Relaxed structures: Fd-3m C(111) on R-3m CaCN2(01-12)

11 cells of C(111) on 3 of CaCN2(01-12), with [2-31] along [20-2-1]; the film is strained by +0.6% and −2.5% in the plane and +0.2% along its normal. The learned potential PET-MAD placed the film on the substrate, for up to three pairs of terminations. DFT then relaxed up to 6 Å on each side of the interface, with the rest of the substrate held and the rest of the film rigid, and the same atoms of each slab alone.

The strained slab of Fd-3m C(111) alone (C154H11), relaxed in r2SCAN+rVV10:
165
Lattice="3.6669 5.3789 0 -7.3338 5.3789 0 0 0 28" pbc="T T F"
C -1.374 1.677 7.172
C 0.626 3.143 7.174
C -1.707 4.123 7.171
C 2.625 4.61 7.164
C -4.041 5.099 7.165
C 0.293 5.591 7.166
C -6.376 6.076 7.168
C -2.042 6.567 7.168
C -4.377 7.545 7.17
C -0.043 8.035 7.171
C -2.375 9.011 7.171
C -0.482 0.541 7.428
C -0.814 2.988 7.446
C -3.147 3.966 7.436
C 1.184 4.455 7.431
C -5.482 4.942 7.433
C -1.147 5.434 7.431
C -3.483 6.41 7.431
C 0.852 6.901 7.433
C -5.816 7.386 7.44
C -1.482 7.876 7.437
C -3.815 8.855 7.439
C -0.465 0.563 9.13
C -0.795 3.01 9.13
C -3.133 3.986 9.133
C 1.202 4.477 9.13
C -5.467 4.962 9.127
C -1.134 5.452 9.128
C -3.47 6.433 9.129
C 0.867 6.924 9.131
C -5.8 7.408 9.134
C -1.465 7.899 9.128
C -3.798 8.877 9.132
C 0.091 1.87 9.615
C -2.237 2.851 9.614
C 2.093 3.337 9.612
C -4.575 3.826 9.614
C -0.241 4.318 9.613
C -2.576 5.296 9.612
C 1.759 5.785 9.611
C -4.91 6.268 9.614
C -0.576 6.76 9.612
C -2.907 7.738 9.613
C -3.242 10.184 9.614
C 0.094 1.874 11.172
C -2.239 2.852 11.172
C 2.094 3.341 11.172
C -4.573 3.83 11.172
C -0.239 4.319 11.172
C -2.573 5.297 11.172
C 1.761 5.786 11.172
C -4.906 6.275 11.172
C -0.572 6.764 11.172
C -2.906 7.742 11.172
C -3.239 10.187 11.172
C -1.35 1.713 11.688
C 0.65 3.18 11.688
C -1.683 4.158 11.688
C 2.651 4.647 11.688
C -4.017 5.136 11.688
C 0.317 5.625 11.688
C -6.35 6.114 11.688
C -2.016 6.603 11.688
C -4.35 7.581 11.688
C -0.016 8.07 11.688
C -2.35 9.048 11.688
C -1.35 1.711 13.231
C 0.65 3.178 13.231
C -1.684 4.156 13.231
C 2.65 4.645 13.231
C -4.017 5.134 13.231
C 0.316 5.623 13.231
C -6.351 6.112 13.231
C -2.017 6.601 13.231
C -4.35 7.579 13.231
C -0.017 8.068 13.231
C -2.35 9.046 13.231
C -0.461 0.572 13.747
C -0.794 3.017 13.747
C -3.128 3.995 13.747
C 1.206 4.484 13.747
C -5.461 4.973 13.747
C -1.127 5.462 13.747
C -3.461 6.44 13.747
C 0.873 6.929 13.747
C -5.794 7.418 13.747
C -1.461 7.907 13.747
C -3.794 8.885 13.747
C -0.461 0.57 15.29
C -0.795 3.015 15.29
C -3.128 3.993 15.29
C 1.206 4.482 15.29
C -5.462 4.971 15.29
C -1.128 5.46 15.29
C -3.462 6.438 15.29
C 0.872 6.927 15.29
C -5.795 7.416 15.29
C -1.461 7.905 15.29
C -3.795 8.883 15.29
C 0.095 1.876 15.806
C -2.239 2.854 15.806
C 2.095 3.343 15.806
C -4.572 3.832 15.806
C -0.239 4.321 15.806
C -2.572 5.299 15.806
C 1.762 5.788 15.806
C -4.906 6.277 15.806
C -0.572 6.766 15.806
C -2.905 7.744 15.806
C -3.239 10.189 15.806
C 0.096 1.879 17.344
C -2.237 2.857 17.344
C 2.096 3.346 17.344
C -4.571 3.835 17.344
C -0.237 4.324 17.344
C -2.57 5.302 17.344
C 1.763 5.791 17.344
C -4.904 6.28 17.344
C -0.57 6.769 17.344
C -2.904 7.747 17.344
C -3.237 10.192 17.344
C -1.347 1.718 17.858
C 0.653 3.185 17.858
C -1.68 4.163 17.858
C 2.653 4.652 17.858
C -4.014 5.141 17.858
C 0.32 5.63 17.858
C -6.347 6.119 17.858
C -2.014 6.608 17.858
C -4.347 7.586 17.858
C -0.014 8.075 17.858
C -2.347 9.053 17.858
C -1.345 1.721 19.4
C -3.678 2.699 19.4
C 0.656 3.188 19.4
C -1.678 4.166 19.4
C 2.656 4.655 19.4
C -4.011 5.144 19.4
C 0.322 5.633 19.4
C -6.345 6.122 19.4
C -2.011 6.611 19.4
C -4.345 7.589 19.4
C -2.345 9.056 19.4
C -0.453 0.585 19.886
C -0.787 3.03 19.886
C -3.12 4.008 19.886
C 1.213 4.497 19.886
C -5.454 4.986 19.886
C -1.12 5.475 19.886
C -3.454 6.453 19.886
C 0.88 6.942 19.886
C -5.787 7.431 19.886
C -1.453 7.92 19.886
C -3.787 8.898 19.886
H -0.451 0.587 20.986
H -0.784 3.032 20.986
H -3.118 4.01 20.986
H 1.216 4.499 20.986
H -5.451 4.988 20.986
H -1.118 5.477 20.986
H -3.451 6.455 20.986
H 0.883 6.944 20.986
H -5.785 7.433 20.986
H -1.451 7.922 20.986
H -3.784 8.9 20.986
